Relaxed surfaces of Hf6TeO14 (P-1)

Miller indices refer to the conventional cell with roughly a = 18.9 Å, b = 5.2 Å, c = 5.3 Å, alpha = 89.8°, beta = 99.5°, gamma = 98.1°. A slab's termination, or an adsorbate's site, needn't be the most stable one. Unless it was free, the lattice is the bulk crystal's, which may come from another functional.

A (4-10) slab (36 Hf, 84 O and 6 Te atoms), relaxed in r2SCAN:
126
Lattice="5.3289 0 0 2.251 25.8043 0 0 0 25.1209" pbc="T T F"
O 5.587 8.854 7.622
O 1.374 4.365 7.654
O 3.084 8.901 7.774
O 4.832 15.924 7.892
O 2.304 16 7.934
O 4.019 23.086 7.94
Hf 4.269 7.238 7.982
O 5.855 11.819 8.019
O 6.835 23.19 8.001
O 2.115 0.197 8.076
O 4.085 4.99 8.132
O 3.258 12.298 8.102
O 5.086 18.906 8.058
Te 5.002 2.923 8.165
O 2.484 19.443 8.228
Hf 4.352 10.512 8.297
Hf 3.493 14.341 8.26
Hf 2.668 21.505 8.313
Hf 3.582 17.63 8.412
O 4.868 0.853 8.515
Hf 2.801 24.802 8.478
O 2.419 6.78 8.781
O 3.256 2.727 9.099
Te 2.405 4.715 9.153
Hf 1.554 8.616 9.245
O 1.886 14.049 9.441
O 6.348 21.212 9.448
Hf 6.159 15.801 9.493
Hf 5.342 22.998 9.535
O 5.172 7.357 9.601
Hf 1.657 12.015 9.587
Hf 3.119 0.618 9.694
Hf 6.169 19.181 9.658
O 0.476 3.149 9.844
O 2.889 10.33 9.838
O 4.546 14.399 9.88
O 3.697 21.597 9.932
O 5.546 10.218 9.98
O 2.101 17.503 9.977
O 6.574 24.698 10.028
O 4.754 17.418 10.097
O 3.924 24.621 10.163
O 1.718 8.151 11.315
O 5.859 12.44 11.346
O 1.873 1.057 11.431
O 4.981 19.599 11.43
O 4.541 1.089 11.511
O 3.201 12.45 11.482
O 2.332 19.659 11.505
O 6.121 15.381 11.603
O 5.285 22.582 11.621
Hf 4.411 10.754 11.676
O 2.16 3.937 11.789
Hf 3.528 17.918 11.776
Hf 2.666 25.14 11.804
Hf 4.449 14.097 11.939
Hf 0.528 2.746 11.966
Hf 3.59 21.315 11.977
Te 5.046 6.53 12.126
O 3.462 15.867 12.083
O 2.614 23.095 12.118
O 4.274 8.596 12.231
O 4.883 4.526 12.319
O 2.657 10.413 12.802
O 3.265 6.343 12.889
Te 2.494 8.409 12.995
O 1.848 17.649 13.003
O 6.328 24.876 13.038
Hf 6.2 19.429 13.144
Hf 3.09 0.842 13.182
Hf 1.683 12.193 13.155
O 5.379 11.003 13.332
Hf 1.795 15.604 13.317
Hf 6.262 22.825 13.345
Hf 3.129 4.185 13.445
O 4.506 18.162 13.5
O 3.67 25.362 13.518
O 4.338 2.489 13.639
O 2.999 13.85 13.61
O 2.129 21.085 13.615
O 5.666 13.882 13.69
O 4.81 21.145 13.691
O 1.681 2.499 13.774
O 5.822 6.788 13.806
O 5.867 16.122 14.958
O 5.036 23.326 15.024
O 1.994 4.721 15.141
O 3.217 16.045 15.093
O 2.361 23.24 15.144
O 2.994 0.54 15.24
O 6.093 19.147 15.189
O 4.65 4.609 15.283
O 1.734 11.79 15.277
Hf 4.421 14.321 15.427
Hf 0.554 2.924 15.534
O 2.368 7.582 15.52
Hf 3.621 21.562 15.462
Hf 4.448 17.746 15.586
Hf 3.632 24.942 15.628
O 0.325 0.89 15.68
O 3.443 19.532 15.673
Hf 0.657 6.323 15.876
Te 5.135 10.224 15.968
O 4.283 12.212 16.022
O 5.12 8.159 16.34
O 2.671 14.086 16.606
Hf 1.66 15.942 16.642
Hf 6.209 23.113 16.709
Hf 3.188 4.427 16.824
Hf 1.794 19.238 16.808
Hf 4.047 0.598 16.861
O 1.978 21.3 16.893
O 4.281 2.641 17.019
O 3.455 9.95 16.989
Te 2.537 12.016 16.956
O 5.425 14.743 17.045
O 1.685 3.12 17.102
Hf 3.271 7.702 17.138
O 2.955 17.553 17.119
O 4.704 21.837 17.063
O 5.772 17.658 17.181
O 7.486 24.743 17.187
O 4.959 24.819 17.228
O 4.456 6.039 17.347
O 1.952 6.085 17.499
O 6.166 10.575 17.467

A (1-11) slab (36 Hf, 84 O and 6 Te atoms), relaxed in r2SCAN with the first 44 atoms held:
126
Lattice="7.4397 0 0 -0.4877 18.865 0 0 0 25.9028" pbc="T T F"
O 2.726 7.729 11.125
O 0.399 11.918 11.152
O 5.863 5.901 11.416
Te 3.572 9.538 11.474
O 3.317 2.706 11.577
Hf 0.082 4.506 11.658
O 2.024 5.403 11.656
O 6.46 0.822 11.91
Hf 4.092 4.571 11.989
O 5.169 8.733 12.045
O 2.626 0.33 12.128
O 3.443 16.527 12.058
Hf 0.186 18.316 12.155
O 0.246 7.971 12.428
O 6.585 14.707 12.376
Hf 4.214 18.393 12.459
O 5.795 3.644 12.601
O 2.721 14.145 12.609
O 4.033 11.273 12.72
Hf 0.731 13.255 12.687
O 0.83 2.968 12.793
Hf 4.857 13.366 12.935
Hf 1.882 7.063 12.967
O 5.908 17.461 13.109
Hf 6.007 7.174 13.216
O 2.706 9.155 13.183
O 4.018 6.283 13.294
O 0.943 16.785 13.302
Hf 2.524 2.036 13.443
O 0.154 5.722 13.527
O 6.492 12.458 13.475
Hf 6.553 2.112 13.748
O 4.6 1.234 13.775
O 3.295 3.902 13.845
O 1.57 11.696 13.858
Hf 2.646 15.858 13.914
O 0.766 0.742 13.993
O 4.714 15.026 14.247
Hf 6.657 15.923 14.245
O 3.422 17.723 14.326
Te 3.166 10.891 14.429
O 0.876 14.527 14.487
O 6.339 8.511 14.751
O 4.012 12.7 14.778
O 6.719 6.902 7.431
Te 0.005 8.59 7.732
O 2.243 4.974 7.829
O 7.185 2.082 7.904
O 5.796 4.558 8.081
Hf 3.877 3.831 8.33
O 2.35 18.721 8.304
Hf 0.456 3.836 8.41
O 1.625 8.036 8.412
O -0.116 15.811 8.393
O 5.926 18.331 8.511
O 4.103 7.13 8.746
Hf 4 17.628 8.832
O 2.935 13.788 8.869
Hf 0.561 17.577 8.884
O 2.18 2.778 8.963
O 0.29 10.604 8.975
O 6.499 13.201 8.954
O 4.608 2.092 9.08
Hf 5.777 6.289 9.236
Hf 4.504 12.516 9.296
O 6.526 8.419 9.447
O 2.84 11.4 9.448
Hf 1.184 12.538 9.354
Hf 2.384 6.477 9.489
O 2.297 16.588 9.498
Hf 6.46 1.301 9.585
O 4.735 15.892 9.611
O 0.398 5.56 9.685
O 3.967 4.921 9.939
Hf 2.894 1.297 10.111
Hf 6.564 15.066 10.073
O 0.968 0.46 10.151
O 7.195 3.133 10.211
O 5.334 10.851 10.243
O 4.086 18.793 10.393
O 1.072 14.21 10.626
Hf 3.002 15.092 10.618
Te 6.991 10.055 10.683
O -0.136 16.913 10.695
O 4.652 13.646 10.888
O 2.087 6.782 15.014
O 6.875 3.516 15.208
Te -0.252 10.373 15.22
Hf 3.737 5.337 15.284
O 5.666 6.219 15.277
O 2.652 1.636 15.51
O 1.405 9.578 15.659
O 6.983 17.296 15.692
Hf 4.333 0.267 15.791
O 6.258 1.104 15.752
Hf 0.175 5.363 15.83
O 2.772 15.508 15.964
O 6.341 14.869 16.218
Hf 0.767 0.263 16.318
O 2.004 4.537 16.292
O 4.442 3.841 16.404
Hf 4.355 13.952 16.414
Hf 5.554 7.89 16.548
O 3.898 9.029 16.454
O 0.213 12.01 16.455
Hf 2.234 7.912 16.607
Hf 0.962 14.139 16.667
O 2.131 18.336 16.823
O 0.239 7.228 16.949
O 6.448 9.825 16.928
O 4.559 17.651 16.94
Hf 6.177 2.852 17.019
O 3.803 6.641 17.034
Hf 2.738 2.801 17.071
O 2.635 13.299 17.157
O 0.812 2.098 17.392
O 6.854 4.618 17.51
O 5.113 12.393 17.491
Hf 6.282 16.593 17.493
O 4.388 1.708 17.599
Hf 2.862 16.598 17.573
O 0.943 15.871 17.822
O -0.446 18.347 17.998
O 4.495 15.455 18.074
Te 6.733 11.839 18.17
O 0.019 13.527 18.472

A (-411) slab (48 Hf, 112 O and 8 Te atoms), relaxed in r2SCAN:
168
Lattice="7.4204 0 0 0.0417 21.3616 0 0 0 28.9445" pbc="T T F"
O 6.785 9.452 8.028
O 3.421 5.236 8.245
O 3.337 1.799 8.417
O 0.27 17.339 8.399
O 3.345 14.024 8.811
O 6.982 14.36 8.784
O 2.766 20.154 8.896
O 5.978 4.691 9.02
O 6.42 19.85 9.012
O 1.768 11.183 9.059
Hf 4.042 3.479 9.222
O 6.813 11.977 9.233
O 1.798 8.276 9.336
Hf 5.215 13.277 9.329
O 5.838 2.178 9.417
Hf 1.216 13.206 9.407
O 2.769 17.732 9.388
Hf 1.001 18.931 9.365
Te 0.127 10.102 9.505
O 5.167 17.127 9.548
O 0.828 1.548 9.579
Hf 4.411 19.124 9.614
O 1.967 4.007 9.694
Hf 2.463 6.022 9.717
O 4.15 7.455 9.66
Te 3.395 9.215 9.69
Hf 0.042 3.495 9.75
Hf 6.992 16.213 9.79
Hf 6.582 0.367 9.941
Hf 2.676 0.696 9.862
Hf 3.469 15.937 9.876
Hf 5.795 6.31 10.273
O 1.535 15.306 10.27
O 4.674 21.097 10.434
O 0.399 5.809 10.48
O 4.405 11.961 10.611
O 5.162 14.749 10.59
O 0.897 20.612 10.657
O 4.099 5.154 10.785
O 0.33 17.825 10.935
O 3.482 2.307 10.969
O 6.284 8.196 11.01
O 1.096 13.065 11.295
O 3.058 9.405 11.537
O 4.072 18.92 11.568
O 7.18 3.533 11.695
O 3.425 16.157 11.928
O 6.524 0.723 12.001
O 2.336 6.624 12.098
O 7.006 15.671 12.14
O 2.751 0.202 12.251
O 5.929 6.068 12.359
Hf 1.553 14.821 12.368
Te 4.009 11.865 12.46
Hf 4.801 20.77 12.534
Hf 0.613 5.315 12.572
O 3.353 13.779 12.624
O 6.527 19.63 12.709
O 2.263 4.174 12.815
O 5.577 10.357 12.78
Hf 5.101 15.05 12.805
Hf 0.856 20.925 12.768
Hf 3.058 2.271 12.934
Hf 3.944 5.441 12.879
O 5.626 12.867 12.908
Hf 6.196 8.177 12.955
Hf 7.314 17.764 12.955
O 4.734 3.569 13.133
O 0.463 9.467 13.054
Te 7.213 11.351 13.135
O 1.597 19.015 13.065
Hf 3.276 17.904 13.197
Hf 6.429 2.471 13.299
Hf 2.256 8.414 13.268
O 1.07 1.635 13.536
O 5.346 17.109 13.518
O 4.269 7.624 13.608
O 1.575 16.54 13.657
O 4.717 1.132 13.755
O 0.456 7.108 13.769
O 0.716 13.76 13.95
O 4.071 19.623 14.053
O 7.238 4.228 14.153
O 2.793 10.16 14.203
O 4.883 14.955 14.742
O 0.438 20.887 14.792
O 3.606 5.492 14.891
O 6.96 11.356 14.994
O 2.917 2.621 15.19
O 7.221 18.007 15.176
O 6.101 8.575 15.287
O 3.407 17.492 15.336
O 6.565 2.118 15.409
O 2.33 8.007 15.427
Hf 1.205 1.282 15.645
Hf 4.4 7.211 15.747
Hf 5.42 16.701 15.677
O 2.901 0.184 15.812
Te 0.463 13.764 15.809
O 6.079 6.1 15.88
O 7.213 15.648 15.891
Hf 4.577 1.482 16.011
Hf 0.363 7.351 15.989
O 2.05 12.248 16.036
Hf 1.48 16.938 15.99
Hf 2.575 10.065 16.14
Hf 3.733 19.674 16.065
O 5.413 20.942 16.13
Hf 6.82 4.19 16.176
O 1.149 5.485 16.236
O 2.099 14.758 16.165
O 4.323 11.336 16.321
Hf 2.875 4.345 16.41
Hf 7.063 19.8 16.373
Te 3.667 13.25 16.485
Hf 6.123 10.294 16.576
O 1.747 19.047 16.586
O 4.883 3.552 16.693
O 0.67 9.444 16.805
O 5.34 18.491 16.846
O 1.11 3.031 16.943
O 4.251 8.958 17.017
O 0.454 0.22 17.25
O 3.604 6.195 17.376
O 4.619 15.71 17.407
O 6.58 12.05 17.649
O 1.393 16.919 17.935
O 4.152 1.447 17.976
O 7.346 7.29 18.01
O 3.578 19.961 18.159
O 6.779 4.503 18.288
O 3.272 13.155 18.333
O 2.514 10.366 18.354
O 3.002 4.018 18.511
O 7.277 19.306 18.465
O 6.141 9.809 18.674
Hf 1.881 18.805 18.671
Hf 1.053 3.386 19.003
Hf 4.959 3.058 19.082
Hf 4.207 9.178 19.068
Hf 0.172 0.259 19.194
Hf 0.684 8.902 19.155
Hf 5.213 19.093 19.228
Hf 3.266 5.991 19.33
Te 4.281 15.9 19.254
O 3.526 17.66 19.285
O 5.709 21.108 19.25
O 6.807 2.206 19.366
O 2.51 7.988 19.397
Te 0.129 15.013 19.44
O 1.796 1.575 19.527
Hf 6.461 11.909 19.538
Hf 6.675 6.184 19.58
O 4.907 7.384 19.557
Hf 2.461 11.838 19.615
O 5.878 16.839 19.609
Hf 3.592 0.275 19.722
O 0.863 13.139 19.712
O 1.256 5.265 19.933
O 5.909 13.932 19.886
O 1.698 20.425 19.925
O 4.91 4.961 20.048
O 4.331 11.091 20.134
O 0.694 10.755 20.16
O 4.298 1.955 20.527
O 7.406 7.777 20.545
O 4.255 19.879 20.699
O 0.891 15.663 20.916

A (11-1) slab (36 Hf, 84 O and 6 Te atoms), relaxed in r2SCAN:
126
Lattice="7.4397 0 0 -0.2742 18.7592 0 0 0 26.9849" pbc="T T F"
O 3.297 1.547 7.661
O 0.375 10.238 7.809
O 5.842 1.855 8.612
O 5.824 4.366 8.643
Hf 4.075 3.015 8.741
Hf 0.081 3.167 8.695
O 2.015 3.904 8.718
O 0.829 1.348 8.857
O 2.901 10.493 8.861
Hf 2.631 0.285 9.034
O 2.938 6.353 9.01
O 0.555 17.703 9.023
O 4.286 17.944 9.036
Te 7.184 9.005 9.061
O 5.44 9.682 9.117
Hf 4.571 11.59 9.127
Hf 1.31 11.661 9.08
O 6.522 12.33 9.136
O 3.001 12.956 9.13
Hf 6.598 0.118 9.399
O -0.065 14.918 9.588
Te 3.58 7.864 9.947
O 3.447 1.746 10.198
O 0.303 6.099 10.155
O 5.281 7.104 10.217
Hf 2.003 5.145 10.41
O 0.579 10.09 10.43
O 0.113 3.615 10.595
O 4.038 4.202 10.589
Hf 5.993 5.249 10.611
Hf 4.075 16.557 10.564
O 4.797 14.6 10.731
O 2.403 15.325 10.687
Hf 0.649 16.407 10.658
Hf 6.601 13.637 10.832
O 6.035 17.282 10.827
O 2.399 17.845 10.845
O 1.133 12.523 10.947
O 4.616 11.985 11.045
O 6.856 0.975 11.197
Hf 3.035 13.481 11.271
O 2.785 6.937 11.48
O 3.999 9.175 11.875
Hf 3.7 2.59 12.097
O -0.018 15.031 12.14
O 2.029 3.99 12.32
Hf 0.259 2.539 12.399
O 5.635 3.287 12.429
O 1.944 1.419 12.469
Hf 0.721 10.881 12.531
O 4.44 0.714 12.553
O 6.333 5.705 12.611
O 4.145 16.955 12.589
O 0.473 17.506 12.65
O 6.625 12.354 12.733
Hf 5.893 18.407 12.67
O 2.702 11.779 12.779
O 6.5 9.846 12.873
Hf 4.859 10.906 12.851
Hf 2.414 18.329 12.973
O 1.559 9.023 13.068
O 3.362 14.232 13.155
Te 3.189 8.122 13.272
Te 7.163 7.237 13.713
O 6.99 1.126 13.83
O 1.353 6.336 13.917
Hf 0.224 15.789 14.012
Hf 5.493 4.453 14.134
O 3.852 5.512 14.112
O 0.21 3.579 14.206
O 3.727 3.005 14.252
Hf 4.185 15.711 14.315
O 2.165 16.611 14.335
O 4.018 9.654 14.374
O 5.912 14.644 14.432
O 5.932 17.163 14.396
Hf 2.191 4.478 14.454
O 0.968 13.94 14.516
O 4.717 12.071 14.556
Hf 2.653 12.819 14.586
O 0.883 11.369 14.665
O 2.93 0.327 14.845
Hf 6.651 12.768 14.888
O 6.353 6.184 15.109
O 0.127 8.422 15.505
Hf 7.316 1.878 15.714
O 3.495 14.384 15.788
O 5.735 3.373 15.94
O 1.779 2.835 16.038
O 0.239 16.273 16.14
Hf 3.751 1.722 16.153
O 4.042 16.835 16.158
O 0.509 0.034 16.298
O 5.555 0.759 16.254
Hf 1.989 17.711 16.327
Hf 4.358 10.11 16.374
O 6.314 11.156 16.396
O 2.799 11.744 16.39
Hf 6.002 17.561 16.421
O 2.333 5.269 16.555
Hf 0.909 10.213 16.575
O 5.071 8.254 16.768
O 2.609 9.259 16.83
O 6.905 13.613 16.787
Te 6.771 7.494 17.038
O 2.976 0.441 17.397
Hf 3.754 15.24 17.586
O 3.829 3.028 17.849
O 7.35 2.402 17.855
Hf 1.602 3.697 17.905
Hf 5.781 3.768 17.858
O 4.911 5.676 17.868
Te 3.168 6.354 17.924
O 5.791 16.173 17.949
O -0.026 9.006 17.975
Hf 0.281 15.074 17.951
O 2.083 16.415 17.962
O 0.011 4.866 18.124
O 2.083 14.011 18.128
Hf 6.276 12.343 18.244
O 4.527 10.993 18.341
O 0.897 11.455 18.267
Hf 2.831 12.192 18.29
O 4.51 13.503 18.373
O 2.537 5.121 19.176
O 7.054 13.812 19.324

A (01-2) slab (60 Hf, 140 O and 10 Te atoms), relaxed in r2SCAN with the first 96 atoms held:
210
Lattice="11.6584 0 0 -3.8023 18.5068 0 0 0 28.7407" pbc="T T F"
Hf 8.415 1.606 11.788
O 6.67 2.66 11.822
O 1.228 11.822 11.777
O 5.987 16.81 11.808
Hf -0.43 12.837 11.894
O -1.831 16.123 11.885
O 9.396 3.381 12.139
Hf 7.995 6.667 12.131
O 1.578 2.694 12.216
O 6.338 7.682 12.247
O 0.895 16.843 12.203
Hf -0.85 17.898 12.237
O 8.984 8.69 12.317
O -2.504 13.71 12.355
O 3.409 13.69 12.393
O 4.309 3.422 12.504
Hf 2.566 4.467 12.576
O 1.215 7.747 12.565
O 0.935 0.285 12.676
O 6.832 0.298 12.711
O 3.883 8.555 12.774
Te 2.246 9.47 12.836
Hf 1.855 15.15 12.854
O 6.441 5.31 13.048
O 0.558 5.391 13.015
Hf 7.233 12.87 12.955
Hf 5.281 1.733 13.164
Hf 6.889 17.97 13.218
O 5.729 14.393 13.334
Hf 4.938 6.833 13.428
O -0.046 14.312 13.367
Hf 10.315 4.553 13.528
Te -1.734 10.233 13.546
O 8.287 11.148 13.609
O 3.379 0.911 13.707
O 9.14 0.898 13.671
O -0.703 11.956 13.817
Hf -2.054 15.236 13.806
O 7.861 16.281 13.878
O 3.016 5.993 14.028
O 8.761 6.013 13.989
Hf 1.362 1.805 14.146
O 3.187 11.013 14.066
O 5.833 12.022 14.135
O -0.384 2.86 14.18
O 2.774 16.322 14.243
O -1.066 17.009 14.166
Hf 4.175 13.036 14.252
O 2.343 3.581 14.497
Hf 0.942 6.867 14.489
O 6.183 2.893 14.575
O -0.716 7.881 14.605
O 5.501 17.043 14.561
Hf 3.755 18.097 14.595
O 1.93 8.889 14.675
O 2.101 13.909 14.713
O 8.014 13.89 14.751
O 8.914 3.621 14.862
Hf 7.171 4.666 14.934
O 5.82 7.946 14.923
O 5.54 0.484 15.034
O 11.438 0.497 15.069
O 8.489 8.754 15.132
Te 6.851 9.67 15.195
Hf 6.46 15.349 15.213
Hf 0.179 13.069 15.313
O -0.612 5.51 15.406
O 5.163 5.59 15.373
Hf 9.886 1.932 15.523
Hf -0.164 18.17 15.576
O 4.559 14.512 15.725
O -1.324 14.592 15.693
Hf 9.543 7.033 15.786
Hf 3.262 4.753 15.886
Te 2.871 10.432 15.904
O 2.087 1.098 16.03
O 1.234 11.347 15.967
O 7.984 1.111 16.065
O 3.903 12.156 16.176
Hf 2.551 15.436 16.165
O 0.808 16.481 16.237
O 1.708 6.212 16.348
O 7.621 6.193 16.386
O 7.792 11.213 16.424
Hf 5.967 2.004 16.504
O 4.222 3.059 16.538
O -1.22 12.221 16.493
O 3.539 17.209 16.524
Hf 8.78 13.235 16.61
O 7.379 16.521 16.601
Hf 5.547 7.066 16.847
O 10.788 3.093 16.933
O 6.948 3.78 16.856
O -1.553 17.242 16.919
O 3.89 8.08 16.964
Hf -3.298 18.297 16.953
O 3.941 7.14 7.523
O 3.92 1.932 7.619
O 6.715 7.664 7.597
O 6.659 2.685 7.655
Te 5.086 8.586 7.719
Hf 4.931 3.531 7.958
O 9.237 0.163 8.204
O 2.997 4.788 8.292
O 8.829 5.086 8.448
Hf 7.652 1.178 8.665
Hf 7.413 6.228 8.921
O 7.914 13.551 8.932
Hf 1.226 4.131 9.094
O 5.587 5.298 9.136
O 5.706 0.158 9.154
O 5.871 10.683 9.165
O -0.294 5.45 9.371
Hf 3.805 1.19 9.468
O 2.021 2.344 9.465
Hf 3.498 6.403 9.501
O 5.197 15.884 9.539
O 4.794 8.286 9.604
Hf 6.368 12.734 9.653
O 7.97 16.552 9.687
O 8.528 2.533 9.842
O 1.886 7.376 9.826
Hf 6.24 17.481 9.752
O -0.35 2.985 9.922
O 4.778 2.964 9.852
O 4.475 13.407 9.983
Hf 9.69 4.263 10.137
O 8.262 7.608 10.149
O -1.22 13.621 10.223
O 2.277 0.1 10.395
O -0.674 8.349 10.364
Hf -2.834 14.767 10.44
O 7.946 0.096 10.455
Te 9.391 9.249 10.504
O 1.877 5.008 10.718
O 7.579 5.2 10.752
Hf 2.655 12.775 10.825
Hf 0.739 1.458 10.873
Te 5.401 9.987 10.919
Hf 0.346 6.664 10.971
O 3.729 10.853 10.986
O 1.306 14.184 11.025
Hf 2.321 17.83 11.008
O 10.492 0.67 11.236
Hf 5.701 4.319 11.191
O 6.901 14.077 11.167
O 4.548 0.71 11.409
O 6.609 11.604 11.378
Hf 4.991 15.119 11.352
O 4.194 5.805 11.49
O 3.209 16.093 11.502
O 10.066 5.811 11.622
O -1.407 10.782 11.688
O 6.524 9.12 17.053
O 6.71 14.092 17.119
O 1.908 3.809 17.239
O 4.371 0.686 17.332
O 0.924 14.097 17.25
Hf 0.126 4.783 17.388
O -1.492 8.298 17.362
O 10.086 0.726 17.505
Hf -0.584 15.584 17.55
O 9.874 5.825 17.573
Hf 2.796 2.072 17.732
O 3.811 5.719 17.715
O 1.388 9.049 17.754
Te -0.284 9.915 17.822
Hf 4.771 13.239 17.77
Hf 2.462 7.127 17.916
Hf 4.378 18.444 17.868
O -2.462 14.703 17.989
O 3.24 14.894 18.022
Te 7.385 10.653 18.237
O 0.973 1.299 18.285
O 6.643 1.296 18.346
Hf 7.951 5.136 18.301
O 5.791 11.553 18.377
O 6.337 6.281 18.518
O 8.513 12.294 18.591
Hf 7.086 15.64 18.604
O 0.642 6.496 18.758
O 5.467 16.917 18.819
O 3.232 12.526 18.915
O 0.339 16.938 18.889
O -3.41 17.369 18.899
Hf 10.535 2.421 18.989
O 8.806 3.351 19.053
Hf -1.25 7.168 19.088
O 0.324 11.616 19.137
O -0.08 4.018 19.201
Hf 1.62 13.5 19.239
Hf 5.115 0.206 19.273
O 3.096 17.559 19.275
O 5.411 14.453 19.37
O 3.213 1.238 19.587
O -0.754 9.219 19.576
O -0.47 14.604 19.605
Hf 3.891 15.772 19.646
O 8.862 6.351 19.809
Hf -2.296 13.674 19.82
Hf 1.267 0.218 20.076
O 7.946 14.816 20.293
O 2.12 15.115 20.449
O 11.341 1.233 20.537
Hf 0.186 16.371 20.783
Te 0.031 11.317 21.021
O -1.598 12.238 21.143
O -1.542 17.217 21.086
O 1.197 17.97 21.122
O 1.176 12.763 21.218
